Relaxed structures from a DFT study of H on As's site in GaAlAs2 (P-4m2)

They can include metastable forms and reference structures, such as a clean host or a free molecule. Learned potentials proposed many of the starting structures, and made any amorphous part.

A periodic cell (Al12As23Ga12H), relaxed in r2SCAN:
48
Lattice="-4.0142 -8.0284 -5.6691 4.0142 -8.0284 5.6691 -8.0284 4.0142 5.6691" pbc="T T T"
H -4.981 -6.862 -4.16
Al -6.105 -6.24 -2.949
Al -1.949 -10.053 -2.729
As -2.093 -7.862 -1.6
As -5.98 -4.135 -1.567
As -2.034 -3.962 -1.468
As -6.07 -8.1 -1.396
As -1.802 -12.067 -1.225
Ga -8.005 -4.049 -0.071
Ga -3.962 -12.038 -0.027
Ga -4.01 -8.016 -0.039
Ga -4.034 -4.038 -0.042
Ga -0.167 -0.061 0.136
As -7.99 -2.009 1.341
As -4.014 -10.031 1.395
As 0.007 -9.984 1.385
As -8.033 -6.015 1.421
As -4.024 -6.025 1.407
As 0.012 -5.993 1.428
As -4.034 -2.019 1.387
As 0.013 -2.059 1.529
Al -10.174 -1.734 2.469
Al -1.993 -10.074 2.786
Al -6.012 -10.001 2.846
Al 1.979 -9.952 2.842
Al -6.026 -6.002 2.835
Al -2.01 -6.029 2.809
Al -6.03 -1.982 2.817
Al 2.023 -5.937 2.884
Al -2.054 -2.066 2.857
As -1.991 -8.054 4.186
As -5.977 -8.003 4.249
As -6.023 -3.983 4.223
As -6.034 0.025 4.239
As -6.123 -11.967 4.349
As 1.954 -7.96 4.288
As -2.007 -4.058 4.259
Ga -3.956 -8.017 5.621
Ga -8.088 -3.935 5.566
Ga -8.048 0.007 5.636
Ga -0.064 -8.015 5.681
Ga -4.025 -4.01 5.683
Ga -4.052 -0.009 5.702
Ga -7.632 -8.269 6.097
As -4.04 -6.017 7.092
As -0.11 -5.999 7.091
As -4.02 -2.01 7.111
Al -2.088 -5.963 8.562

A periodic cell (Al12As23Ga12H), relaxed in r2SCAN:
48
Lattice="-4.0142 -8.0284 -5.6691 4.0142 -8.0284 5.6691 -8.0284 4.0142 5.6691" pbc="T T T"
Ga -4.419 -7.7 -5.223
Al -5.861 -6.302 -3.232
As -5.938 -4.214 -1.666
As -2.021 -12.046 -1.458
As -6.007 -8.085 -1.512
As -2.007 -7.982 -1.508
As -1.938 -3.993 -1.439
Ga -7.989 -4.068 -0.161
Ga -4.02 -8.049 -0.071
Ga -4.014 -4.048 -0.11
As -4.001 -6.041 1.35
As -7.891 -2.063 1.332
As -3.977 -2.039 1.335
As -4.031 -10.055 1.378
As 0.019 -9.981 1.423
As -7.997 -6.027 1.361
As 0.017 -5.992 1.387
As 0.01 -1.977 1.423
H 0.985 -13.647 1.72
Al -9.888 -1.917 2.741
Al -6.028 -10.088 2.839
Al -2.026 -10.116 2.784
Al -2.007 -6.067 2.775
Al -10.008 -5.987 2.779
Al -5.994 -6.003 2.772
Al -1.994 -2.094 2.805
Al -5.941 -2.001 2.784
As -2.038 -8.085 4.167
As -5.946 -8.029 4.203
As 1.978 -8.003 4.238
As -2.013 -4.085 4.211
As -5.987 -4.011 4.203
As -5.989 0.011 4.206
As -6.204 -11.953 4.422
Ga -7.987 -7.712 5.438
Ga -0.065 -8.031 5.608
Ga -8.02 -3.954 5.58
Ga -3.98 -0.005 5.62
Ga -7.979 0.051 5.645
Ga -3.962 -8.039 5.681
Ga -4 -4.034 5.653
Ga -0.026 -4.044 5.656
As -3.993 -2.014 7.049
As -3.993 -6.021 7.088
As -0.06 -6.037 7.076
Al -5.98 -6.001 8.514
Al -6.001 -2.027 8.459
Al -2.043 -5.926 8.596

A periodic cell (Al12As23Ga12H, charge -2), relaxed in r2SCAN:
48
Lattice="-4.0142 -8.0284 -5.6691 4.0142 -8.0284 5.6691 -8.0284 4.0142 5.6691" pbc="T T T"
H -3.4 -6.01 -3.363
Al -5.989 -5.754 -3.032
Al -2.006 -10.083 -2.796
Al -1.937 -6.023 -2.691
As -5.969 -7.866 -1.573
As -1.992 -12.122 -1.39
As -1.944 -8.081 -1.376
As -1.973 -3.965 -1.366
As -6.069 -3.93 -1.389
Ga -7.979 -7.987 -0.079
Ga -4.014 -8.01 -0.047
Ga -8.069 -4.007 0.024
Ga -4.031 -3.986 -0.002
Ga 0.021 -3.904 0.039
Ga 0.022 -8.18 0.078
Ga -0.569 -13.131 0.57
As -0.031 -10.298 1.383
As -4.013 -10.034 1.356
As -8.031 -6.038 1.427
As -4.049 -6.015 1.411
As -0.019 -6.022 1.368
As -8.064 -1.973 1.42
As -4.028 -1.963 1.403
As 0.05 -1.797 1.374
Al 1.923 -10.052 2.795
Al -5.981 -9.98 2.815
Al -1.985 -9.992 2.798
Al -2.018 -5.989 2.797
Al 1.966 -6.014 2.787
Al -6.049 -2.024 2.826
Al -1.972 -1.908 2.769
Al -6.037 -6.141 2.892
As -5.985 -12.047 4.156
As -2.045 -7.988 4.217
As 2.016 -8.04 4.168
As -6.049 -4.059 4.228
As -2.051 -3.945 4.17
As -6.031 0.004 4.223
As -6.221 -8.103 4.349
Ga -7.975 -11.586 5.565
Ga -4.119 -8.021 5.581
Ga 0 -7.994 5.598
Ga -4.035 -3.992 5.638
Ga -0.042 -4.021 5.582
As -4.076 -6.024 7.048
As -0.088 -6.009 7.042
As -4 -1.977 7.045
Al -2.066 -6.031 8.454

A periodic cell (Al12As23Ga12H, charge -1, atomic moments summing to 0.5 μB), relaxed in r2SCAN:
48
Lattice="-4.0142 -8.0284 -5.6691 4.0142 -8.0284 5.6691 -8.0284 4.0142 5.6691" pbc="T T T"
Al -2.368 -5.88 -3.051
H -4.235 -6.086 -2.988
Al -2.016 -10.07 -2.842
Al -5.911 -6.07 -2.686
As -2.053 -7.957 -1.579
As -2.064 -3.982 -1.487
As -1.854 -12.107 -1.412
As -6.049 -8.104 -1.379
As -6.031 -3.99 -1.409
Ga -3.898 -12.079 -0.063
Ga -3.976 -8.044 -0.048
Ga -8.072 -3.997 -0.036
Ga -4.019 -3.992 -0.001
As 0.027 -10.194 1.293
As -3.939 -10.06 1.349
As -0.008 -6.011 1.33
As -8.046 -6.022 1.381
As -4.007 -6.033 1.388
As -8.161 -2 1.401
As -4.044 -1.994 1.42
As 0.001 -1.867 1.363
Al -5.948 -10.05 2.741
Al -1.928 -10.066 2.769
Al -6.031 -6.044 2.787
Al -1.983 -6.036 2.786
Al -6.103 -2.006 2.792
Al -1.992 -2.018 2.799
As -6.024 -12.036 4.168
As -5.966 -8.069 4.16
As -1.948 -8.053 4.188
As 2.012 -8.034 4.157
As -6.019 -4.028 4.186
As -1.944 -4.038 4.206
As -6.039 0.007 4.199
Ga -8.044 -11.659 5.627
Ga -3.971 -8.068 5.585
Ga 0.053 -8.037 5.626
Ga -8.069 -4.052 5.568
Ga -3.986 -4.028 5.61
Ga -8.07 0.074 5.601
Ga -4.053 -0.026 5.667
Ga -7.757 -8.611 5.835
As -3.962 -6.049 7.02
As 0.162 -6.041 7.083
As -4.004 -2.042 7.055
Al -6.021 -6.017 8.408
Al -1.938 -6.022 8.441
Al -6.046 -2.006 8.442

A periodic cell (Al12As23Ga12H, charge -1, atomic moments summing to 0.4 μB), relaxed in r2SCAN:
48
Lattice="-4.0142 -8.0284 -5.6691 4.0142 -8.0284 5.6691 -8.0284 4.0142 5.6691" pbc="T T T"
Ga -4.38 -7.754 -5.171
Al -5.756 -6.35 -3.142
Al -2.198 -5.974 -3.024
Al -2.009 -10.087 -2.808
As -5.956 -4.232 -1.62
As -6.033 -8.142 -1.453
As -2.035 -8.005 -1.503
As -2.014 -4.047 -1.477
As -1.927 -12.098 -1.358
Ga -8.027 -4.086 -0.125
Ga -4.034 -4.073 -0.075
Ga -4.02 -8.102 -0.037
Ga -0.025 -4.004 -0.024
H 0.809 -13.17 1.285
As -4.032 -10.103 1.418
As 0.017 -10.014 1.408
As -8.042 -6.052 1.388
As -4.017 -6.07 1.371
As 0.001 -6.021 1.407
As -8.061 -2.075 1.368
As -4.042 -2.075 1.386
As -0.025 -2.04 1.463
Al -1.998 -10.142 2.799
Al -2.02 -6.102 2.804
Al -6.02 -6.02 2.78
Al -2.036 -2.143 2.849
Al -6.054 -2.021 2.796
Al -6.037 -10.087 2.867
Al 2.003 -10.025 2.86
Al 2 -6.049 2.853
As -2.035 -8.121 4.208
As -5.972 -8.015 4.182
As -6.032 -4.025 4.215
As -6.041 -0.012 4.224
As 1.981 -8.032 4.292
As -2.014 -4.133 4.262
As -6.221 -11.981 4.43
Ga -8.06 -3.999 5.618
Ga -4.025 -0.037 5.647
Ga -7.861 -8.062 5.74
Ga -4.009 -8.069 5.661
Ga -0.062 -8.061 5.658
Ga -4.032 -4.057 5.669
Ga 0.024 -4.095 5.677
As -4.015 -6.052 7.101
As 0.001 -6.073 7.136
As -4.023 -2.043 7.084
Al -2.046 -5.954 8.595

A periodic cell (Al12As23Ga12H, charge -1, atomic moments summing to 0.5 μB), relaxed in r2SCAN:
48
Lattice="-4.0142 -8.0284 -5.6691 4.0142 -8.0284 5.6691 -8.0284 4.0142 5.6691" pbc="T T T"
Ga -3.797 -7.804 -5.295
Al -2.536 -6.28 -3.041
Al -5.561 -5.932 -2.963
Al -2.067 -10.074 -2.864
As -5.987 -7.982 -1.476
As -2.107 -4.132 -1.53
As -2.08 -12.038 -1.442
As -2.06 -8.09 -1.419
As -5.972 -4.023 -1.421
Ga -0.087 -4.047 -0.071
Ga -4.046 -8.076 0.025
Ga -0.036 -7.996 -0.002
Ga -8.006 -4.023 -0.023
Ga -4.004 -4.005 0.03
Ga -0.187 -11.92 0.082
H -0.738 -12.981 1.243
As -8.051 -6.043 1.414
As -0.028 -6.012 1.442
As -0.055 -2.048 1.389
As -4.027 -10.049 1.485
As 0.022 -9.936 1.506
As -4.051 -6.053 1.457
As -8.219 -2.068 1.478
As -4.057 -2.006 1.459
Al -6.12 -2.041 2.826
Al -6.045 -10.065 2.896
Al -2.001 -10.01 2.902
Al 2.056 -10.009 2.94
Al -6.074 -6.075 2.881
Al 1.998 -6.058 2.871
Al -2.041 -6.039 2.871
Al -2.019 -2.015 2.867
As -6.045 -0.034 4.238
As -6.019 -12.076 4.276
As -2.032 -8.02 4.328
As -6.049 -4.039 4.26
As -2.031 -4.027 4.283
As -6.13 -8.075 4.36
As 2.147 -7.989 4.397
Ga -4.001 -0.008 5.634
Ga -4.073 -8.07 5.749
Ga 0.048 -8.009 5.702
Ga -4.036 -4.028 5.701
Ga -0.023 -4.042 5.723
As -3.981 -6.031 7.136
As -4.02 -2.006 7.103
As 0.184 -6.029 7.16
Al -1.914 -6.039 8.52

A periodic cell (Al12As23Ga12H, charge +1, atomic moments summing to 0.4 μB), relaxed in r2SCAN:
48
Lattice="-4.0142 -8.0284 -5.6691 4.0142 -8.0284 5.6691 -8.0284 4.0142 5.6691" pbc="T T T"
H -3.483 -6.857 -4.524
Al -2.378 -6.132 -2.978
Al -2.07 -10.077 -2.88
Al -5.945 -6 -2.7
As -2.116 -8.073 -1.476
As -2.119 -4.088 -1.509
As -2.07 -12.082 -1.439
As -6.046 -8.069 -1.41
As -6.037 -3.98 -1.36
Ga -0.069 -8.006 -0.07
Ga -0.081 -4.086 -0.081
Ga -4.058 -8.059 0.017
Ga -11.924 -4.094 0.016
Ga -8.068 -4.019 0.012
Ga -4.026 -4.005 0.026
As -4.031 -10.049 1.436
As -8.079 -6.049 1.399
As -4.033 -6.041 1.417
As -0.043 -6.047 1.416
As -0.073 -2.088 1.395
As -8.224 -2.03 1.443
As -4.088 -2.019 1.449
As -0.012 -10 1.469
Al -6.062 -10.079 2.805
Al -6.059 -6.029 2.792
Al -2.043 -6.042 2.85
Al -6.144 -2.039 2.82
Al -2.064 -2.034 2.843
Al -2.046 -10.04 2.87
As -5.995 -12.086 4.192
As -6.007 -8.061 4.215
As -6.07 -4.045 4.224
As -6.07 -0.035 4.219
As -2.014 -8.038 4.275
As 2.057 -8.033 4.305
As -2.027 -4.035 4.256
Ga -8.048 -7.659 5.416
Ga -4.027 -8.058 5.7
Ga 0.015 -8.056 5.688
Ga -4.051 -4.044 5.651
Ga -0.035 -4.034 5.71
Ga -4.069 -0.023 5.651
As -3.996 -6.039 7.081
As 0.111 -6.049 7.104
As -4.044 -2.036 7.063
Al -1.961 -6.07 8.475
Al -5.977 -6.03 8.529
Al -6.031 -2.064 8.482

A periodic cell (Al12As23Ga12H, charge +1, net moment 1 μB), relaxed in HSE06:
48
Lattice="-4.0142 -8.0284 -5.6691 4.0142 -8.0284 5.6691 -8.0284 4.0142 5.6691" pbc="T T T"
H -4.024 -6.008 -3.145
Al -5.825 -6.017 -2.716
Al -2.213 -6.014 -2.74
As -2.041 -12.046 -1.509
As -5.992 -8.056 -1.407
As -2.044 -8.062 -1.433
As -6.002 -3.984 -1.387
As -2.051 -3.966 -1.424
Ga -3.977 -12.048 0
Ga -4.008 -8.052 0.033
Ga -8.053 -4.01 -0.001
Ga -4.018 -3.981 0.045
As -3.973 -10.054 1.423
As 0.019 -10.085 1.391
As -8.039 -6.028 1.382
As -4 -6.022 1.416
As -0.021 -6.021 1.369
As -8.218 -2.004 1.429
As -0.04 -1.959 1.389
As -4.073 -1.986 1.453
Al -6.008 -10.04 2.772
Al -1.974 -10.038 2.842
Al -10.05 -6.005 2.772
Al -6.029 -6.006 2.788
Al -1.998 -6.028 2.833
Al -6.133 -2.005 2.824
Al -2.036 -2.01 2.836
As -5.983 -12.045 4.17
As -5.978 -8.034 4.171
As 1.971 -8.031 4.165
As -6.029 -4.021 4.213
As -1.972 -4.021 4.236
As -6.029 0.009 4.212
As -1.987 -8.034 4.252
Ga -8.024 -7.937 5.468
Ga -8.031 -4.022 5.621
Ga -4.001 -4.012 5.622
Ga -8.039 0.016 5.62
Ga -4.022 -0.005 5.635
Ga -4.015 -8.04 5.653
Ga 0.025 -8.036 5.673
As -3.942 -6.021 7.043
As -4.008 -2.014 7.045
As 0.208 -6.028 7.09
Al -5.967 -6.035 8.436
Al -1.9 -6.039 8.446
Al -6.029 -2.01 8.425
Ga -4.014 -4.102 11.144

A periodic cell (Al12As23Ga12H, charge -1, net moment 1 μB), relaxed in HSE06:
48
Lattice="-4.0142 -8.0284 -5.6691 4.0142 -8.0284 5.6691 -8.0284 4.0142 5.6691" pbc="T T T"
Al -2.647 -6.016 -3.452
H -4.416 -6.074 -3
Al -2.022 -10.112 -2.797
Al -6.029 -6.045 -2.612
As -2.114 -7.938 -1.653
As -2.113 -4.122 -1.64
As -6.067 -8.117 -1.352
As -6.034 -3.965 -1.373
As -1.813 -12.106 -1.325
Ga -0.099 -8.012 -0.134
Ga -0.114 -4.059 -0.127
Ga -3.901 -12.065 -0.024
Ga -3.969 -8.052 -0.048
Ga -8.049 -3.972 0.003
Ga -3.968 -3.998 -0.043
Ga -11.793 -3.836 0.215
As -3.952 -10.049 1.395
As 0.05 -10.019 1.37
As -8.065 -6.028 1.398
As -3.991 -6.023 1.376
As 0.026 -6.039 1.376
As 0.002 -2.058 1.387
As -8.204 -1.993 1.433
As -4.035 -2.023 1.429
Al -5.968 -10.049 2.797
Al -1.937 -10.035 2.81
Al -6.02 -6.03 2.772
Al -1.977 -6.034 2.8
Al -6.116 -2.021 2.784
Al -1.998 -2.039 2.823
Al 2.025 -6.051 2.876
As -5.978 -12.067 4.183
As -5.956 -8.029 4.177
As -1.921 -8.028 4.232
As -6.04 -4.029 4.199
As -1.958 -4.045 4.247
As -6.063 -0.018 4.209
As 2.186 -8.02 4.347
Ga -3.96 -8.075 5.618
Ga -4.006 -4.039 5.643
Ga 0.111 -8.056 5.656
Ga -4.078 -0.045 5.693
Ga -7.739 -8.259 5.899
As -3.987 -6.055 7.057
As 0.129 -6.045 7.091
As -4.013 -2.052 7.098
Al -5.993 -5.983 8.522
Al -1.952 -6.044 8.453

A periodic cell (Al12As23Ga12H, charge -3, net moment 1 μB), relaxed in HSE06:
48
Lattice="-4.0142 -8.0284 -5.6691 4.0142 -8.0284 5.6691 -8.0284 4.0142 5.6691" pbc="T T T"
Ga -4.202 -7.638 -5.121
Al -5.634 -6.165 -3.175
Al -2.434 -5.933 -3.235
Al -2.003 -10.119 -2.784
H -4.023 -6.01 -2.555
As -2.026 -7.957 -1.595
As -6.024 -4.133 -1.584
As -6.023 -8.048 -1.521
As -2.01 -4.062 -1.541
As -1.818 -12.098 -1.301
Ga -3.994 -8.079 -0.107
Ga -0.064 -8.041 -0.078
Ga -8.035 -4.003 -0.12
Ga -4.032 -4.011 -0.123
Ga -0.039 -4.009 -0.045
Ga 0.231 -12.429 0.479
As -4.02 -6.037 1.332
As -4.013 -10.066 1.383
As 0.013 -10.028 1.378
As -8.046 -6.016 1.376
As 0.02 -6.034 1.381
As -8.099 -2.025 1.383
As -4.02 -2.022 1.368
As 0.029 -2.041 1.424
Al -1.98 -10.072 2.794
Al -6.022 -6.056 2.79
Al -2.014 -6.049 2.772
Al -1.986 -2.07 2.805
Al -6.058 -2.003 2.766
Al -6.002 -10.065 2.861
Al 1.97 -9.98 2.867
Al 2.007 -6.009 2.874
As -6.073 -8.033 4.24
As -2.012 -8.048 4.202
As -2.008 -4.069 4.234
As -6.03 -4.019 4.197
As -6.033 0.009 4.202
As 2.091 -7.997 4.3
As -6.18 -12.004 4.359
Ga -4.032 -8.055 5.615
Ga 0.015 -8.001 5.62
Ga 0.072 -4.073 5.627
Ga -3.994 -0.006 5.617
Ga -4.024 -4.041 5.666
As -4.031 -6.049 7.097
As 0.042 -6.035 7.116
As -4.011 -2.011 7.076
Al -2.005 -5.94 8.529

A periodic cell (Al12As23Ga12H, charge +2), relaxed in DD-RSH-CAM:
48
Lattice="-4.0142 -8.0284 -5.6691 4.0142 -8.0284 5.6691 -8.0284 4.0142 5.6691" pbc="T T T"
H -4.015 -6.003 -3.336
Al -2.208 -6.014 -2.756
Al -5.812 -6.019 -2.747
As -2.061 -12.035 -1.491
As -2.049 -8.053 -1.434
As -5.981 -8.046 -1.418
As -5.993 -4 -1.399
As -2.053 -3.972 -1.429
Ga -4.011 -12.035 0.031
Ga -4.012 -8.052 0.045
Ga -8.027 -4.023 0.019
Ga -4.016 -3.981 0.05
As -8.026 -6.037 1.399
As -3.99 -6.02 1.421
As -0.012 -6.022 1.424
As -8.218 -2.013 1.44
As -0.053 -2.034 1.442
As -3.995 -10.047 1.457
As 0.008 -10.01 1.451
As -4.09 -1.998 1.476
Al -6.047 -10.036 2.777
Al -10.035 -5.993 2.773
Al -6.009 -6.001 2.789
Al -2.009 -6.028 2.85
Al -6.145 -2.009 2.833
Al -2.007 -10.038 2.869
Al -2.071 -2.01 2.854
As -5.962 -12.046 4.175
As -5.957 -8.037 4.192
As 1.943 -8.026 4.177
As -6.03 -4.022 4.213
As -1.977 -4.02 4.236
As -6.029 0.005 4.208
As -1.994 -8.033 4.26
Ga -8.022 -7.606 5.335
Ga -8.03 3.588 5.322
Ga -8.031 -3.979 5.626
Ga -4.005 -4.023 5.622
Ga -8.036 -0.034 5.625
Ga -4.017 0.009 5.622
Ga -0.003 -8.051 5.706
Ga -3.996 -8.034 5.696
As -4.004 -2.009 7.028
As -3.924 -6.011 7.069
As 0.217 -6.028 7.089
Al -5.949 -6.037 8.442
Al -1.873 -6.05 8.445
Al -5.985 -2 8.428

A periodic cell (Al12As23Ga12H, charge +1, net moment 1 μB), relaxed in DD-RSH-CAM:
48
Lattice="-4.0142 -8.0284 -5.6691 4.0142 -8.0284 5.6691 -8.0284 4.0142 5.6691" pbc="T T T"
H -4.025 -6.009 -3.142
Al -2.236 -6.012 -2.752
Al -5.8 -6.018 -2.726
As -2.039 -12.051 -1.508
As -5.985 -8.054 -1.411
As -2.044 -8.059 -1.447
As -6.003 -3.987 -1.4
As -2.044 -3.967 -1.436
Ga -3.985 -12.053 0.001
Ga -4.002 -8.055 0.038
Ga -8.052 -4.01 -0.001
Ga -4.014 -3.969 0.039
As -3.978 -10.062 1.435
As 0.019 -10.103 1.387
As -8.037 -6.026 1.395
As -4 -6.012 1.41
As -0.02 -6.029 1.384
As -8.237 -2.005 1.433
As -0.037 -1.936 1.378
As -4.076 -1.989 1.473
Al -6.018 -10.045 2.774
Al -1.971 -10.038 2.837
Al -10.056 -6.009 2.771
Al -6.022 -6.009 2.791
Al -2.004 -6.03 2.834
Al -6.148 -2.002 2.817
Al -2.028 -2.006 2.83
As -5.986 -12.046 4.17
As -5.978 -8.041 4.174
As -1.98 -8.037 4.25
As 1.965 -8.029 4.162
As -6.031 -4.018 4.206
As -1.979 -4.019 4.226
As -6.039 0.012 4.202
Ga -8.024 -7.972 5.482
Ga -8.034 -4.027 5.625
Ga -4.005 -4.023 5.625
Ga -8.041 0.014 5.632
Ga -4.026 0.007 5.628
Ga -4.01 -8.041 5.66
Ga 0.028 -8.04 5.685
As -4.006 -2.009 7.036
As -3.936 -6.027 7.061
As 0.229 -6.026 7.097
Al -5.97 -6.032 8.432
Al -1.883 -6.036 8.441
Al -6.019 -2.012 8.423
Ga -4.019 -4.051 11.157

A periodic cell (Al12As23Ga12H), relaxed in DD-RSH-CAM:
48
Lattice="-4.0142 -8.0284 -5.6691 4.0142 -8.0284 5.6691 -8.0284 4.0142 5.6691" pbc="T T T"
Al -2.062 -10.014 -2.896
H -4.02 -5.994 -2.936
Al -5.816 -5.998 -2.67
Al -2.219 -5.994 -2.677
As -1.999 -12.051 -1.519
As -2.029 -8.067 -1.42
As -6.006 -8.047 -1.38
As -6.022 -3.958 -1.364
As -2.049 -3.926 -1.397
Ga -3.945 -12.056 -0.028
Ga -4.001 -8.039 0.044
Ga -8.098 -3.981 -0.004
Ga -0.017 -3.882 -0.006
Ga -4.029 -3.951 0.072
As 0.036 -10.287 1.333
As -0.039 -6.012 1.337
As -0.035 -1.73 1.337
As -3.939 -10.059 1.412
As -8.06 -6 1.401
As -4.018 -6.007 1.441
As -8.247 -1.982 1.453
As -4.076 -1.953 1.487
Al -5.964 -10.029 2.762
Al -1.919 -10.047 2.813
Al -6.054 -6.016 2.813
Al -1.992 -6.02 2.829
Al -6.154 -1.982 2.839
Al -1.994 -1.972 2.818
As -6.037 -12.009 4.181
As -6.029 -8.045 4.179
As -1.974 -8.036 4.236
As 2 -8.013 4.161
As -6.035 -4.012 4.215
As -1.96 -4 4.215
As -6.045 0.039 4.22
Ga -8.048 -11.535 5.583
Ga -8.032 -8.52 5.585
Ga -4.033 -8.041 5.624
Ga -3.993 -3.998 5.62
Ga 0.047 -8.009 5.666
Ga -8.028 -4.112 5.659
Ga -4.041 0.009 5.663
As -3.944 -6.021 7.041
As 0.216 -6.008 7.122
As -4.01 -2.009 7.068
Al -5.992 -6.02 8.425
Al -6.077 -2.005 8.418
Al -1.915 -5.999 8.461

A periodic cell (Al12As23Ga12H, charge -1, net moment 1 μB), relaxed in DD-RSH-CAM:
48
Lattice="-4.0142 -8.0284 -5.6691 4.0142 -8.0284 5.6691 -8.0284 4.0142 5.6691" pbc="T T T"
Al -2.65 -6.017 -3.444
H -4.416 -6.072 -3.006
Al -2.017 -10.115 -2.801
Al -6.016 -6.044 -2.61
As -2.118 -7.941 -1.657
As -2.12 -4.12 -1.644
As -6.071 -8.118 -1.36
As -6.031 -3.962 -1.377
As -1.817 -12.107 -1.327
Ga -0.111 -4.058 -0.133
Ga -3.904 -12.07 -0.017
Ga -3.976 -8.047 -0.048
Ga -8.049 -3.975 0.002
Ga -3.971 -4.002 -0.036
Ga -11.793 -3.833 0.218
As -3.952 -10.047 1.393
As 0.048 -10.02 1.377
As -8.057 -6.029 1.404
As -3.99 -6.026 1.39
As 0.022 -6.038 1.382
As -0.002 -2.059 1.394
As -8.214 -1.996 1.433
As -4.043 -2.021 1.431
Al -5.968 -10.048 2.79
Al -1.942 -10.037 2.808
Al -6.019 -6.031 2.778
Al -1.978 -6.036 2.806
Al -6.124 -2.022 2.778
Al -2.006 -2.039 2.82
Al 2.025 -6.052 2.874
As -5.98 -12.06 4.177
As -5.955 -8.034 4.173
As -1.919 -8.034 4.227
As -6.034 -4.025 4.192
As -1.953 -4.043 4.24
As -6.056 -0.021 4.198
As 2.186 -8.019 4.345
Ga -8.124 -3.998 5.531
Ga -3.958 -8.073 5.62
Ga -4.002 -4.037 5.64
Ga 0.109 -8.051 5.659
Ga -4.079 -0.045 5.694
Ga -7.742 -8.26 5.897
As -3.978 -6.051 7.061
As 0.136 -6.047 7.107
As -4.014 -2.052 7.102
Al -5.985 -5.982 8.518
Al -1.948 -6.042 8.457

A periodic cell (Al12As23Ga12H, charge -2), relaxed in DD-RSH-CAM:
48
Lattice="-4.0142 -8.0284 -5.6691 4.0142 -8.0284 5.6691 -8.0284 4.0142 5.6691" pbc="T T T"
Al -2.733 -6.035 -3.631
H -4.475 -6.069 -3.108
Al -2.029 -10.128 -2.768
Al -6.036 -6.044 -2.632
As -2.115 -7.925 -1.666
As -2.111 -4.152 -1.67
As -6.068 -8.114 -1.363
As -6.02 -3.967 -1.386
As -1.778 -12.106 -1.291
Ga -3.957 -8.053 -0.053
Ga -0.118 -8.005 -0.122
Ga -0.132 -4.065 -0.12
Ga -3.944 -3.999 -0.054
Ga -3.892 -12.066 -0.025
Ga -8.05 -3.975 -0.022
Ga -11.703 -3.856 0.352
As -3.965 -10.049 1.405
As 0.051 -9.965 1.394
As -8.068 -6.023 1.404
As -3.981 -6.019 1.38
As 0.042 -6.036 1.388
As -0.004 -2.113 1.412
As -8.226 -1.998 1.414
As -4.049 -2.022 1.427
Al -5.978 -10.049 2.81
Al -1.94 -10.03 2.804
Al -6.013 -6.025 2.765
Al -1.967 -6.033 2.799
Al -6.138 -2.02 2.769
Al -2.006 -2.047 2.818
Al 2.031 -9.985 2.891
Al 2.036 -6.055 2.913
As -5.99 -12.079 4.166
As -5.967 -8.013 4.164
As -1.918 -8.029 4.227
As -6.048 -4.02 4.191
As -1.962 -4.045 4.249
As -6.068 -0.023 4.197
As 2.246 -8.021 4.386
Ga -3.967 -8.068 5.608
Ga 0.134 -8.056 5.64
Ga -4.016 -4.042 5.647
Ga -4.082 -0.04 5.69
Ga -7.673 -8.221 6.012
As -4 -6.055 7.067
As 0.12 -6.054 7.089
As -4.019 -2.048 7.106
Al -1.954 -6.044 8.445

A periodic cell (Al12As23Ga12H, charge -4), relaxed in DD-RSH-CAM:
48
Lattice="-4.0142 -8.0284 -5.6691 4.0142 -8.0284 5.6691 -8.0284 4.0142 5.6691" pbc="T T T"
Ga -3.985 -7.604 -5.058
Al -5.555 -6.017 -3.319
Al -2.462 -6.029 -3.325
Al -1.998 -10.113 -2.81
H -4.003 -6.019 -2.577
As -6.017 -7.961 -1.603
As -2.006 -7.961 -1.601
As -6.02 -4.093 -1.611
As -2.006 -4.09 -1.597
As -1.858 -12.08 -1.336
Ga -4.016 -4.005 -0.155
Ga -4.01 -8.049 -0.148
Ga -0.057 -8.041 -0.074
Ga -8.002 -3.987 -0.127
Ga 0.007 -12.472 0.602
As -4.034 -6.028 1.336
As -3.991 -2.006 1.337
As -4.03 -10.029 1.367
As 0.009 -10.004 1.404
As -8.026 -6.016 1.365
As 0.024 -6.022 1.375
As -8.068 -2.028 1.395
As 0.042 -2.045 1.401
Al -6.023 -2.003 2.735
Al -1.998 -10.022 2.79
Al -6.029 -6.093 2.813
Al -2.018 -6.024 2.754
Al -1.971 -2.017 2.781
Al -6.01 -10.039 2.861
Al 1.967 -9.955 2.892
Al 2.01 -6.017 2.873
As -2.028 -8.007 4.197
As -6.026 -4.019 4.175
As -2.02 -4.029 4.198
As -6.018 0.001 4.179
As -6.134 -12.015 4.31
As -6.145 -8.053 4.303
As 2.153 -7.972 4.341
Ga -4.058 -8.055 5.624
Ga 0.031 -7.962 5.607
Ga 0.041 -4.057 5.616
Ga -8.075 0.009 5.592
Ga -3.961 0.001 5.579
Ga -4.027 -4.031 5.653
As -4.048 -6.035 7.097
As 0.032 -6.011 7.118
As -4.012 -1.999 7.065
Al -2.005 -5.951 8.495
